Relaxed structures: C2/c LuNbO4(010) on R-3m NaN3(01-12)

3 cells of LuNbO4(010) on 4 of NaN3(01-12), with [100] along [2-1-10]; the film is strained by +2.6% and −2.1% in the plane and −0.4% along its normal. The learned potential PET-MAD placed the film on the substrate, for up to three pairs of terminations. DFT then relaxed up to 6 Å on each side of the interface, with the rest of the substrate held and the rest of the film rigid, and the same atoms of each slab alone.

The interface (24 Lu, 84 N, 28 Na, 24 Nb and 96 O atoms), relaxed in r2SCAN+rVV10:
256
Lattice="-7.1029 0 0 -3.5514 -10.9642 0 0 0 53.76" pbc="T T F"
N -8.893 -8.604 6.73
N -5.342 -8.604 6.73
N -5.342 -3.121 6.73
N -1.79 -3.121 6.73
N -8.888 -9.732 7.023
N -5.337 -9.732 7.023
N -5.337 -4.25 7.023
N -1.785 -4.25 7.023
Na -7.113 -7.015 7.065
Na -3.562 -7.015 7.065
Na -7.113 -1.533 7.065
Na -3.562 -1.533 7.065
N -8.884 -10.873 7.318
N -5.333 -10.873 7.318
N -5.333 -5.391 7.318
N -1.782 -5.391 7.318
N -7.114 -7.394 9.506
N -3.562 -7.394 9.506
N -7.114 -1.912 9.506
N -3.562 -1.912 9.506
Na -8.883 -5.755 9.841
Na -5.331 -5.755 9.841
Na -5.331 -0.273 9.841
Na -1.78 -0.273 9.841
N -7.107 -8.499 9.889
N -3.556 -8.499 9.889
N -7.107 -3.017 9.889
N -3.556 -3.017 9.889
N -7.1 -9.605 10.277
N -3.549 -9.605 10.277
N -7.1 -4.123 10.277
N -3.549 -4.123 10.277
N -8.879 -6.249 12.282
N -5.327 -6.249 12.282
N -5.327 -0.767 12.282
N -1.776 -0.767 12.282
Na -7.103 -10.084 12.723
Na -3.551 -10.084 12.723
N -8.879 -7.342 12.723
N -5.327 -7.342 12.723
Na -7.103 -4.601 12.723
Na -3.551 -4.601 12.723
N -5.327 -1.86 12.723
N -1.776 -1.86 12.723
N -8.879 -8.436 13.164
N -5.327 -8.436 13.164
N -5.327 -2.954 13.164
N -1.776 -2.954 13.164
N -7.103 -10.581 15.134
N -3.551 -10.581 15.134
N -7.103 -5.099 15.134
N -3.551 -5.099 15.134
Na -8.879 -8.933 15.575
Na -5.327 -8.933 15.575
N -7.103 -6.192 15.575
N -3.551 -6.192 15.575
Na -5.327 -3.451 15.575
Na -1.776 -3.451 15.575
N -7.103 -0.71 15.575
N -3.551 -0.71 15.575
N -7.103 -7.286 16.016
N -3.551 -7.286 16.016
N -7.103 -1.803 16.016
N -3.551 -1.803 16.016
N -8.879 -9.431 17.987
N -5.327 -9.431 17.987
N -5.327 -3.948 17.987
N -1.776 -3.948 17.987
N -8.879 -10.524 18.427
N -5.327 -10.524 18.427
Na -7.103 -7.783 18.427
Na -3.551 -7.783 18.427
N -5.327 -5.042 18.427
N -1.776 -5.042 18.427
Na -7.103 -2.301 18.427
Na -3.552 -2.301 18.427
N -8.879 -6.135 18.869
N -5.327 -6.135 18.869
N -5.327 -0.653 18.869
N -1.776 -0.653 18.869
N -7.081 -8.231 20.869
N -3.566 -8.227 20.869
N -7.088 -2.8 20.9
N -3.558 -2.806 20.913
N -7.101 -9.34 21.256
N -3.541 -9.335 21.257
Na -8.87 -6.619 21.292
Na -5.325 -6.613 21.255
N -7.094 -3.894 21.322
N -3.548 -3.903 21.329
Na -5.322 -1.121 21.304
Na -1.768 -1.115 21.31
N -7.121 -10.441 21.651
N -3.516 -10.436 21.653
N -7.105 -4.988 21.747
N -3.533 -4.999 21.748
N -8.851 -6.979 23.703
N -5.319 -8.924 23.762
N -1.755 -1.459 23.773
N -5.326 -1.304 23.776
N -5.306 -2.471 23.929
N -5.286 -3.628 24.083
Na -7.055 -10.71 24.168
Na -3.57 -10.675 24.171
N -8.832 -7.956 24.342
N -5.338 -7.914 24.339
Na -7.142 -5.161 24.253
Na -3.489 -5.225 24.255
N -1.78 -2.494 24.317
N -5.361 -6.874 24.904
N -1.802 -3.518 24.9
N -8.81 -8.943 24.98
O -6.785 -10.101 26.38
O -3.82 -9.953 26.376
O -3.231 -6.064 26.379
O -7.373 -5.859 26.402
O -6.827 -2.356 26.414
O -3.784 -2.206 26.418
Lu -8.849 -9.787 27.286
Lu -5.308 -6.165 27.262
Lu -1.754 -2.517 27.316
Nb -5.313 -9.874 27.437
Nb -8.851 -6.097 27.442
Nb -5.297 -2.433 27.416
O -5.483 -8.092 28.167
O -8.673 -7.864 28.187
O -5.122 -4.213 28.153
O -1.914 -4.398 28.321
O -5.449 -0.726 28.311
O -1.606 -0.606 28.313
O -7.2 -9.957 28.994
O -3.402 -9.617 28.977
O -3.679 -6.329 28.977
O -6.936 -5.98 28.997
O -7.202 -2.672 29.007
O -3.417 -2.332 29.024
Nb -3.545 -7.975 29.898
Nb -7.108 -4.325 29.91
Nb -3.549 -0.665 29.906
Lu -7.088 -7.977 29.955
Lu -3.554 -4.321 29.967
Lu -7.087 -0.67 29.98
O -5.095 -8.249 30.899
O -9.093 -7.707 30.894
O -1.543 -4.595 30.936
O -5.548 -4.058 30.904
O -5.084 -0.93 30.942
O -2.003 -0.4 30.931
O -3.298 -10.055 31.667
O -7.345 -9.563 31.666
O -6.849 -6.4 31.667
O -3.794 -5.909 31.666
O -3.298 -2.745 31.667
O -7.345 -2.254 31.666
Lu -5.321 -9.811 32.604
Lu -8.873 -6.156 32.604
Lu -5.321 -2.501 32.604
Nb -8.872 -9.81 32.716
Nb -5.32 -6.155 32.716
Nb -1.769 -2.5 32.716
O -9.02 -8.143 33.62
O -5.178 -7.823 33.621
O -5.468 -4.488 33.62
O -1.626 -4.168 33.621
O -1.917 -0.833 33.62
O -5.178 -0.514 33.621
O -3.696 -9.97 34.303
O -6.951 -9.651 34.3
O -7.247 -6.315 34.303
O -3.399 -5.996 34.3
O -3.696 -2.66 34.303
O -6.951 -2.342 34.3
Nb -7.099 -7.983 35.207
Nb -3.547 -4.329 35.207
Nb -7.099 -0.674 35.207
Lu -3.546 -7.982 35.319
Lu -7.097 -4.327 35.319
Lu -3.546 -0.673 35.319
O -8.627 -8.229 36.255
O -5.57 -7.738 36.256
O -5.075 -4.575 36.255
O -2.019 -4.083 36.256
O -1.524 -0.92 36.255
O -5.57 -0.429 36.256
O -6.849 -10.055 37.003
O -3.794 -9.563 37.002
O -3.298 -6.4 37.003
O -7.345 -5.909 37.002
O -6.849 -2.745 37.003
O -3.794 -2.254 37.002
Lu -8.873 -9.811 37.94
Lu -5.321 -6.156 37.94
Lu -1.77 -2.501 37.94
Nb -5.32 -9.81 38.051
Nb -8.872 -6.155 38.051
Nb -5.32 -2.5 38.051
O -5.468 -8.143 38.956
O -8.729 -7.823 38.957
O -1.917 -4.488 38.956
O -5.178 -4.168 38.957
O -5.468 -0.833 38.956
O -1.626 -0.514 38.957
O -7.247 -9.97 39.639
O -3.399 -9.651 39.636
O -3.696 -6.315 39.639
O -6.951 -5.996 39.636
O -7.247 -2.66 39.639
O -3.399 -2.342 39.636
Nb -3.547 -7.983 40.543
Nb -7.099 -4.329 40.543
Nb -3.547 -0.674 40.543
Lu -7.097 -7.982 40.654
Lu -3.546 -4.327 40.654
Lu -7.097 -0.673 40.654
O -5.075 -8.229 41.591
O -9.122 -7.738 41.592
O -1.524 -4.575 41.591
O -5.57 -4.083 41.592
O -5.075 -0.92 41.591
O -2.019 -0.429 41.592
O -3.31 -10.082 42.382
O -7.338 -9.538 42.381
O -6.861 -6.427 42.382
O -3.786 -5.884 42.381
O -3.31 -2.772 42.382
O -7.338 -2.229 42.381
Lu -5.325 -9.81 43.318
Lu -8.876 -6.156 43.318
Lu -5.325 -2.501 43.318
Nb -8.874 -9.809 43.409
Nb -5.323 -6.154 43.409
Nb -1.771 -2.499 43.409
O -9.046 -8.15 44.298
O -5.164 -7.816 44.292
O -5.495 -4.495 44.298
O -1.613 -4.161 44.292
O -1.943 -0.841 44.298
O -5.164 -0.506 44.292
O -3.704 -9.94 45.087
O -6.967 -9.681 45.087
O -7.256 -6.285 45.087
O -3.416 -6.026 45.087
O -3.704 -2.63 45.087
O -6.967 -2.372 45.087
Nb -7.115 -7.983 45.972
Lu -3.56 -7.984 45.974
Lu -7.111 -4.329 45.974
Nb -3.564 -4.328 45.972
Nb -7.115 -0.673 45.972
Lu -3.56 -0.674 45.974
O -8.659 -8.048 46.962
O -5.569 -7.913 46.957
O -5.108 -4.393 46.962
O -2.018 -4.259 46.957
O -1.557 -0.738 46.962
O -5.569 -0.604 46.957

The strained slab of C2/c LuNbO4(010) alone (24 Lu, 24 Nb and 96 O atoms), relaxed in r2SCAN+rVV10:
144
Lattice="-7.1029 0 0 -3.5514 -10.9642 0 0 0 34.56" pbc="T T F"
O -6.865 -9.885 7.013
O -3.77 -9.735 7.014
O -3.312 -6.231 7.013
O -7.32 -6.081 7.014
O -6.864 -2.576 7.013
O -3.768 -2.426 7.014
Lu -8.869 -9.81 8.006
Nb -5.318 -9.81 7.991
Nb -8.868 -6.155 7.991
Lu -5.316 -6.155 8.006
Nb -5.316 -2.501 7.99
Lu -1.764 -2.5 8.006
O -5.475 -8.105 8.869
O -8.709 -7.86 8.871
O -1.923 -4.45 8.869
O -5.157 -4.205 8.87
O -5.475 -0.796 8.869
O -1.606 -0.55 8.871
O -7.265 -9.978 9.656
O -3.363 -9.642 9.657
O -3.714 -6.323 9.656
O -6.915 -5.987 9.656
O -7.265 -2.668 9.656
O -3.364 -2.333 9.656
Nb -3.535 -7.982 10.549
Nb -7.087 -4.327 10.549
Nb -3.535 -0.673 10.548
Lu -7.087 -7.982 10.612
Lu -3.535 -4.327 10.612
Lu -7.087 -0.673 10.612
O -5.084 -8.257 11.557
O -9.09 -7.708 11.558
O -1.532 -4.602 11.557
O -5.538 -4.054 11.558
O -5.084 -0.947 11.557
O -1.987 -0.399 11.557
O -3.286 -10.056 12.318
O -7.334 -9.564 12.317
O -6.838 -6.401 12.318
O -3.783 -5.91 12.317
O -3.286 -2.746 12.318
O -7.334 -2.255 12.317
Lu -5.31 -9.812 13.255
Lu -8.861 -6.157 13.255
Lu -5.31 -2.502 13.255
Nb -8.86 -9.811 13.367
Nb -5.309 -6.156 13.367
Nb -1.757 -2.501 13.367
O -9.008 -8.143 14.271
O -5.167 -7.824 14.272
O -5.457 -4.489 14.271
O -1.615 -4.169 14.272
O -1.905 -0.834 14.271
O -5.167 -0.515 14.272
O -3.684 -9.971 14.954
O -6.939 -9.652 14.952
O -7.236 -6.316 14.954
O -3.388 -5.997 14.952
O -3.684 -2.661 14.954
O -6.939 -2.343 14.952
Nb -7.087 -7.984 15.858
Nb -3.536 -4.329 15.858
Nb -7.087 -0.675 15.858
Lu -3.534 -7.983 15.97
Lu -7.086 -4.328 15.97
Lu -3.534 -0.673 15.97
O -8.615 -8.23 16.906
O -5.559 -7.739 16.907
O -5.064 -4.576 16.906
O -2.007 -4.084 16.907
O -1.512 -0.921 16.906
O -5.559 -0.429 16.907
O -6.838 -10.056 17.654
O -3.783 -9.564 17.653
O -3.286 -6.401 17.654
O -7.334 -5.91 17.653
O -6.838 -2.746 17.654
O -3.783 -2.255 17.653
Lu -8.861 -9.812 18.591
Lu -5.31 -6.157 18.591
Lu -1.758 -2.502 18.591
Nb -5.309 -9.811 18.703
Nb -8.86 -6.156 18.703
Nb -5.309 -2.501 18.703
O -5.457 -8.143 19.607
O -8.718 -7.824 19.608
O -1.905 -4.489 19.607
O -5.167 -4.169 19.608
O -5.457 -0.834 19.607
O -1.615 -0.515 19.608
O -7.236 -9.971 20.29
O -3.388 -9.652 20.288
O -3.684 -6.316 20.29
O -6.939 -5.997 20.288
O -7.236 -2.661 20.29
O -3.388 -2.343 20.288
Nb -3.536 -7.984 21.194
Nb -7.087 -4.329 21.194
Nb -3.536 -0.675 21.194
Lu -7.086 -7.983 21.306
Lu -3.534 -4.328 21.306
Lu -7.086 -0.673 21.306
O -5.064 -8.23 22.242
O -9.11 -7.739 22.243
O -1.512 -4.576 22.242
O -5.559 -4.084 22.243
O -5.064 -0.921 22.242
O -2.007 -0.429 22.243
O -3.299 -10.082 23.034
O -7.326 -9.539 23.032
O -6.85 -6.428 23.034
O -3.775 -5.885 23.032
O -3.299 -2.773 23.034
O -7.326 -2.23 23.032
Lu -5.313 -9.811 23.969
Lu -8.865 -6.157 23.969
Lu -5.313 -2.502 23.969
Nb -8.863 -9.809 24.06
Nb -5.311 -6.155 24.06
Nb -1.76 -2.5 24.06
O -9.035 -8.151 24.95
O -5.153 -7.816 24.943
O -5.483 -4.496 24.95
O -1.602 -4.162 24.943
O -1.932 -0.842 24.95
O -5.153 -0.507 24.943
O -3.693 -9.941 25.738
O -6.956 -9.682 25.738
O -7.244 -6.286 25.738
O -3.404 -6.027 25.738
O -3.693 -2.631 25.738
O -6.956 -2.373 25.738
Nb -7.104 -7.984 26.623
Lu -3.549 -7.985 26.626
Lu -7.1 -4.33 26.626
Nb -3.553 -4.329 26.623
Nb -7.104 -0.674 26.623
Lu -3.549 -0.675 26.626
O -8.648 -8.049 27.613
O -5.558 -7.914 27.608
O -5.097 -4.394 27.613
O -2.006 -4.26 27.608
O -1.545 -0.739 27.613
O -5.558 -0.605 27.608
